Relaxed surfaces of Pt5Co3Ni (C2)

Miller indices refer to the conventional cell with roughly a = 4.7 Å, b = 8.1 Å, c = 6.5 Å, beta = 90.3°. A slab's termination, or an adsorbate's site, needn't be the most stable one. Unless it was free, the lattice is the bulk crystal's, which may come from another functional.

A (001) slab with O added as an adsorbate (Co18Ni6OPt30, net moment 52 μB), relaxed in r2SCAN with the first 27 atoms held:
55
Lattice="6.9385 4.0305 0 -0.0426 8.0609 0 0 0 25.0625" pbc="T T F"
Pt 1.492 2.685 5.866
Pt 3.859 4.052 5.891
Pt 3.791 6.716 5.866
Pt 1.518 8.083 5.891
Pt 6.157 8.083 5.891
Pt 6.089 10.746 5.866
Co 1.463 5.453 5.989
Co 6.103 5.453 5.989
Co 3.761 9.484 5.989
Co 2.323 1.453 8.004
Ni 4.548 2.743 8.018
Pt 2.251 4.09 8.019
Pt 6.891 4.09 8.019
Co -0.018 5.483 8.004
Co 4.622 5.483 8.004
Ni 2.206 6.773 8.018
Ni 6.846 6.773 8.018
Pt 4.55 8.121 8.019
Pt 0.701 1.477 10.139
Pt 3 5.507 10.139
Pt 5.298 9.538 10.139
Co 3.038 2.76 10.165
Pt 0.673 4.158 10.163
Pt 5.313 4.158 10.163
Co 0.697 6.791 10.165
Co 5.337 6.791 10.165
Pt 2.972 8.188 10.163
Pt 1.502 2.742 12.403
Pt 3.822 4.09 12.426
Co 1.452 5.488 12.411
Co 6.099 5.485 12.388
Pt 3.798 6.768 12.393
Pt 1.484 8.124 12.421
Pt 6.13 8.118 12.419
Co 3.756 9.523 12.383
Pt 6.102 10.8 12.401
Co 2.325 1.499 14.544
Ni 4.542 2.79 14.532
Pt 6.886 4.19 14.544
Co -0.013 5.469 14.549
Co 4.595 5.512 14.539
Ni 2.187 6.802 14.538
Pt 4.532 8.183 14.515
Pt 2.225 4.122 14.579
Ni 6.847 6.824 14.557
Co 0.673 6.836 16.562
Co 5.272 6.838 16.558
Pt 5.295 9.606 16.63
Pt 0.662 1.488 16.749
Co 3.094 2.798 16.683
Pt 5.269 4.197 16.662
Pt 3.005 5.588 16.658
Pt 2.958 8.207 16.659
Pt 0.59 4.278 16.866
O 1.688 2.858 17.869

A (001) slab with O added as an adsorbate (Co18Ni6OPt30, net moment 52.2 μB), relaxed in r2SCAN with the first 27 atoms held:
55
Lattice="6.9385 4.0305 0 -0.0426 8.0609 0 0 0 25.0625" pbc="T T F"
Pt 1.492 2.685 5.866
Pt 3.859 4.052 5.891
Pt 3.791 6.716 5.866
Pt 1.518 8.083 5.891
Pt 6.157 8.083 5.891
Pt 6.089 10.746 5.866
Co 1.463 5.453 5.989
Co 6.103 5.453 5.989
Co 3.761 9.484 5.989
Co 2.323 1.453 8.004
Ni 4.548 2.743 8.018
Pt 2.251 4.09 8.019
Pt 6.891 4.09 8.019
Co -0.018 5.483 8.004
Co 4.622 5.483 8.004
Ni 2.206 6.773 8.018
Ni 6.846 6.773 8.018
Pt 4.55 8.121 8.019
Pt 0.701 1.477 10.139
Pt 3 5.507 10.139
Pt 5.298 9.538 10.139
Co 3.038 2.76 10.165
Pt 0.673 4.158 10.163
Pt 5.313 4.158 10.163
Co 0.697 6.791 10.165
Co 5.337 6.791 10.165
Pt 2.972 8.188 10.163
Pt 1.496 2.737 12.395
Pt 3.823 4.09 12.42
Co 1.46 5.487 12.399
Co 6.088 5.489 12.396
Pt 3.795 6.775 12.416
Pt 1.478 8.122 12.427
Pt 6.123 8.122 12.416
Co 3.753 9.512 12.381
Pt 6.101 10.801 12.384
Co 2.317 1.487 14.548
Ni 4.534 2.765 14.528
Pt 2.245 4.124 14.545
Pt 6.823 4.136 14.547
Ni 2.189 6.803 14.527
Ni 6.823 6.796 14.515
Co 6.864 9.558 14.543
Co 4.604 5.473 14.567
Pt 4.551 8.2 14.556
Co 0.697 6.819 16.543
Pt 0.657 1.557 16.648
Pt 0.588 4.203 16.646
Pt 2.97 5.576 16.646
Co 5.298 6.816 16.574
Co 2.853 2.841 16.716
Pt 2.873 8.209 16.654
Pt 5.346 4.232 16.834
Pt 5.272 9.543 16.794
O 4.262 2.857 17.888

A (001) slab with O added as an adsorbate (Co18Ni6OPt30, net moment 52.1 μB), relaxed in r2SCAN with the first 27 atoms held:
55
Lattice="6.9385 4.0305 0 -0.0426 8.0609 0 0 0 25.0625" pbc="T T F"
Pt 1.492 2.685 5.866
Pt 3.859 4.052 5.891
Pt 3.791 6.716 5.866
Pt 1.518 8.083 5.891
Pt 6.157 8.083 5.891
Pt 6.089 10.746 5.866
Co 1.463 5.453 5.989
Co 6.103 5.453 5.989
Co 3.761 9.484 5.989
Co 2.323 1.453 8.004
Ni 4.548 2.743 8.018
Pt 2.251 4.09 8.019
Pt 6.891 4.09 8.019
Co -0.018 5.483 8.004
Co 4.622 5.483 8.004
Ni 2.206 6.773 8.018
Ni 6.846 6.773 8.018
Pt 4.55 8.121 8.019
Pt 0.701 1.477 10.139
Pt 3 5.507 10.139
Pt 5.298 9.538 10.139
Co 3.038 2.76 10.165
Pt 0.673 4.158 10.163
Pt 5.313 4.158 10.163
Co 0.697 6.791 10.165
Co 5.337 6.791 10.165
Pt 2.972 8.188 10.163
Pt 1.502 2.735 12.4
Pt 3.827 4.087 12.418
Co 1.461 5.472 12.404
Co 6.099 5.488 12.384
Pt 3.8 6.771 12.396
Pt 1.475 8.108 12.402
Pt 6.124 8.118 12.438
Co 3.756 9.509 12.404
Pt 6.094 10.794 12.411
Co 2.327 1.437 14.499
Ni 4.526 2.774 14.543
Pt 6.893 4.177 14.544
Co -0.012 5.511 14.544
Co 4.625 5.519 14.524
Ni 2.205 6.83 14.521
Pt 2.249 4.114 14.557
Ni 6.85 6.796 14.564
Pt 4.515 8.161 14.566
Co 0.698 6.801 16.54
Pt 3.01 5.608 16.635
Co 5.346 6.85 16.587
Pt 5.335 9.642 16.647
Co 3.106 2.948 16.723
Pt 0.642 4.217 16.684
Pt 5.29 4.23 16.671
Pt 0.661 1.516 16.76
Pt 2.997 8.212 16.834
O 2.356 1.758 17.897
